Relaxed structures: Ibam V6Si5(110) on Cmcm TaB(111)

1 cell of V6Si5(110) on 2 of TaB(111), with [001] along [1-10]; the film is strained by +0.6% and −3.4% in the plane and +0.7% along its normal. The learned potential PET-MAD placed the film on the substrate, for up to three pairs of terminations. DFT then relaxed up to 6 Å on each side of the interface, with the rest of the substrate held and the rest of the film rigid, and the same atoms of each slab alone.

The interface (24 B, 20 Si, 24 Ta and 24 V atoms), relaxed in r2SCAN+rVV10:
92
Lattice="-1.179 4.4779 0 -9.0853 0 0 0 0 40.32" pbc="T T F"
B -7.855 3.885 7.168
B -3.312 3.885 7.168
Ta -8.954 0.031 7.309
Ta -4.412 0.031 7.309
B -8.944 2.53 7.742
B -4.402 2.53 7.742
Ta -6.674 1.805 7.754
Ta -2.131 1.805 7.754
B -5.508 3.244 9.274
B -0.965 3.244 9.274
Ta -7.779 3.955 9.486
Ta -3.237 3.955 9.486
Ta -8.875 1.232 9.895
Ta -4.332 1.232 9.895
B -6.605 1.944 10.092
B -2.062 1.944 10.092
B -7.705 2.656 11.47
B -3.163 2.656 11.47
Ta -5.434 3.373 11.652
Ta -0.891 3.373 11.652
Ta -6.528 0.649 12.104
Ta -1.985 0.649 12.104
B -8.799 1.364 12.291
B -4.256 1.364 12.291
B -5.349 2.087 13.654
B -0.806 2.087 13.654
Ta -7.62 2.802 13.841
Ta -3.078 2.802 13.841
Ta -8.707 0.071 14.306
Ta -4.164 0.069 14.291
B -6.443 0.78 14.483
B -1.891 0.79 14.481
B -2.991 1.512 15.842
B -7.543 1.516 15.867
Ta -5.271 2.221 16.014
Ta -0.723 2.227 16.058
Ta -7.533 3.982 16.514
Ta -2.979 3.978 16.488
B -4.077 0.23 16.636
B -8.621 0.217 16.702
B -5.19 0.919 18.069
B -0.636 0.935 18.093
Ta -2.916 1.642 18.228
Ta -7.463 1.678 18.255
Ta -5.158 3.363 18.538
Ta -9.757 3.398 18.715
B -2.882 4.042 18.874
B -7.408 4.047 18.971
Si -2.96 0.277 20.399
V -5.199 1.028 20.38
V -0.734 1.006 20.372
Si -7.558 1.306 20.729
V -6.08 3.195 20.847
V -2.794 2.76 20.94
V -8.617 3.489 21.249
Si -1.498 4.299 22.628
V -3.021 0.321 22.749
Si -0.961 2.059 22.684
Si -4.809 2.209 22.667
Si -6.859 4.211 22.86
V -7.389 1.622 23.116
V -2.909 2.773 24.021
V -8.804 3.58 24.425
V -5.151 0.979 24.86
V -0.552 0.962 24.867
V -5.749 3.211 24.856
Si -2.821 0.391 25.164
Si -7.411 1.559 25.601
Si -1.657 3.079 25.979
Si -3.961 2.481 26.347
Si -7.292 4.002 26.729
Si -1.627 0.683 27.202
V -8.379 0.106 27.449
V -3.894 0.106 27.388
V -8.967 2.346 27.448
V -5.982 1.946 27.793
V -2.664 2.813 28.274
V -7.257 4.002 29.448
Si -4.079 1.246 29.547
Si -7.916 1.429 29.455
Si -4.667 3.489 29.543
V -1.412 0.752 29.622
Si -9.823 3.32 29.615
V -6.04 1.93 30.86
V -2.782 2.786 31.189
V -8.207 0.194 31.623
V -8.776 2.36 31.623
V -3.675 0.151 31.701
Si -1.44 0.744 32.119
Si -7.08 4.047 32.095
Si -4.699 2.278 32.827
Si -6.967 1.674 33.218

The strained slab of Ibam V6Si5(110) alone (20 Si and 24 V atoms), relaxed in r2SCAN+rVV10:
44
Lattice="-1.179 4.4779 0 -9.0853 0 0 0 0 26.88" pbc="T T F"
Si -2.952 0.325 6.825
Si -7.572 1.515 6.984
V -0.742 0.918 7.428
V -5.257 0.895 7.506
V -5.857 3.181 7.51
V -2.869 2.738 7.98
V -8.694 3.613 8.04
V -3.014 0.319 9.426
Si -0.909 2.071 9.502
Si -4.874 2.217 9.485
Si -1.505 4.304 9.496
Si -6.835 4.102 9.594
V -7.405 1.552 9.679
V -2.926 2.734 10.794
V -8.758 3.6 11.236
V -5.159 0.946 11.627
V -5.754 3.194 11.628
V -0.559 0.961 11.67
Si -2.825 0.369 11.909
Si -7.416 1.546 12.359
Si -1.662 3.065 12.737
Si -3.966 2.468 13.105
Si -7.297 3.988 13.487
Si -1.632 0.67 13.96
V -3.9 0.092 14.146
V -8.384 0.093 14.207
V -8.972 2.333 14.206
V -5.987 1.933 14.551
V -2.669 2.8 15.033
Si -7.921 1.416 16.213
V -7.262 3.989 16.206
Si -4.085 1.233 16.305
Si -4.672 3.475 16.301
V -1.417 0.738 16.38
Si -9.828 3.307 16.373
V -6.045 1.917 17.618
V -2.787 2.772 17.947
V -8.212 0.18 18.381
V -8.781 2.347 18.381
V -3.68 0.138 18.459
Si -1.445 0.731 18.877
Si -7.085 4.033 18.853
Si -4.704 2.264 19.585
Si -6.972 1.66 19.976

The interface (24 B, 20 Si, 24 Ta and 24 V atoms), relaxed in r2SCAN+rVV10:
92
Lattice="-1.179 4.4779 0 -9.0853 0 0 0 0 40.32" pbc="T T F"
B -7.855 3.885 7.378
B -3.312 3.885 7.378
Ta -8.954 0.031 7.52
Ta -4.412 0.031 7.52
Ta -6.674 1.805 7.965
Ta -2.131 1.805 7.965
B -8.944 2.53 7.953
B -4.402 2.53 7.953
B -5.508 3.244 9.485
B -0.965 3.244 9.485
Ta -7.779 3.955 9.697
Ta -3.237 3.955 9.697
Ta -8.875 1.232 10.106
Ta -4.332 1.232 10.106
B -6.605 1.944 10.302
B -2.062 1.944 10.302
B -7.705 2.656 11.68
B -3.163 2.656 11.68
Ta -5.434 3.373 11.863
Ta -0.891 3.373 11.863
Ta -6.528 0.649 12.315
Ta -1.985 0.649 12.315
B -8.799 1.364 12.502
B -4.256 1.364 12.502
B -5.349 2.087 13.865
B -0.806 2.087 13.865
Ta -7.62 2.802 14.052
Ta -3.078 2.802 14.052
Ta -8.714 0.067 14.508
Ta -4.163 0.074 14.514
B -6.441 0.791 14.684
B -1.896 0.781 14.707
B -7.54 1.51 16.041
B -2.985 1.51 16.087
Ta -5.255 2.23 16.232
Ta -0.725 2.214 16.268
Ta -7.537 3.983 16.683
Ta -2.983 3.973 16.745
B -8.632 0.203 16.886
B -4.058 0.213 16.887
B -5.188 0.915 18.173
B -0.622 0.906 18.304
Ta -7.483 1.674 18.375
Ta -2.883 1.628 18.538
Ta -9.743 3.413 18.919
Ta -5.167 3.386 18.873
B -7.447 4.021 18.987
B -2.909 4.085 19.199
Si -4.895 1.063 20.171
Si -7.29 0.49 20.591
Si -1.015 1.817 20.887
V -2.804 0.365 21.327
V -7.964 2.665 21.313
V -3.278 2.678 21.256
Si -5.692 3.16 21.414
V -1.171 4.277 22.039
V -5.675 0.794 22.372
V -1.162 2 23.459
Si -3.124 3.867 23.498
Si -3.719 1.326 23.605
Si -7.682 1.473 23.571
Si -8.237 3.704 23.606
V -5.631 3.201 23.85
V -1.188 4.372 24.856
V -5.764 0.781 25.352
V -2.786 0.368 25.695
V -3.374 2.607 25.692
V -7.857 2.607 25.755
Si -1.04 2.03 25.943
Si -5.637 3.19 26.416
Si -7.79 0.231 26.794
Si -2.188 4.111 27.163
Si -4.339 1.154 27.544
Si -8.938 2.327 27.99
V -2.12 1.735 28.2
V -6.599 1.75 28.248
V -7.182 3.983 28.248
V -4.199 3.58 28.616
V -9.986 4.448 29.084
V -4.319 1.153 30.221
Si -6.088 3.08 30.262
Si -6.854 0.483 30.386
Si -1.746 0.629 30.351
Si -2.337 2.879 30.355
V -8.714 2.388 30.455
V -4.24 3.569 31.834
V -10.056 4.438 31.877
V -6.513 1.838 32.38
V -1.959 1.768 32.431
V -7.067 3.951 32.377
Si -4.198 1.186 32.849
Si -8.842 2.361 33.001

The strained slab of Ibam V6Si5(110) alone (20 Si and 24 V atoms), relaxed in r2SCAN+rVV10:
44
Lattice="-1.179 4.4779 0 -9.0853 0 0 0 0 26.88" pbc="T T F"
Si -4.766 1.02 6.892
Si -7.009 0.426 7.242
Si -1.19 1.959 7.931
Si -5.823 3.134 7.96
V -8.04 2.547 8.41
V -2.926 0.332 8.489
V -3.502 2.522 8.492
V -10.095 4.402 8.929
V -5.679 0.778 9.256
V -1.238 1.948 10.452
Si -3.084 3.858 10.488
Si -3.796 1.274 10.646
Si -7.636 1.463 10.565
V -5.634 3.181 10.621
Si -8.223 3.691 10.567
V -1.157 4.369 11.823
V -5.741 0.761 12.328
V -2.769 0.354 12.672
V -7.84 2.592 12.732
V -3.357 2.592 12.669
Si -1.023 2.016 12.92
Si -5.62 3.175 13.393
Si -7.773 0.217 13.771
Si -2.171 4.097 14.14
Si -4.322 1.139 14.521
Si -8.921 2.312 14.967
V -6.582 1.736 15.225
V -2.103 1.72 15.177
V -7.165 3.968 15.225
V -4.182 3.565 15.593
V -9.969 4.433 16.061
V -4.302 1.139 17.198
Si -6.071 3.065 17.239
Si -1.729 0.614 17.328
Si -2.32 2.864 17.332
Si -6.837 0.469 17.363
V -8.697 2.374 17.432
V -4.223 3.555 18.811
V -10.039 4.423 18.854
V -6.496 1.823 19.357
V -1.941 1.753 19.409
V -7.05 3.937 19.355
Si -4.181 1.171 19.826
Si -8.825 2.347 19.979
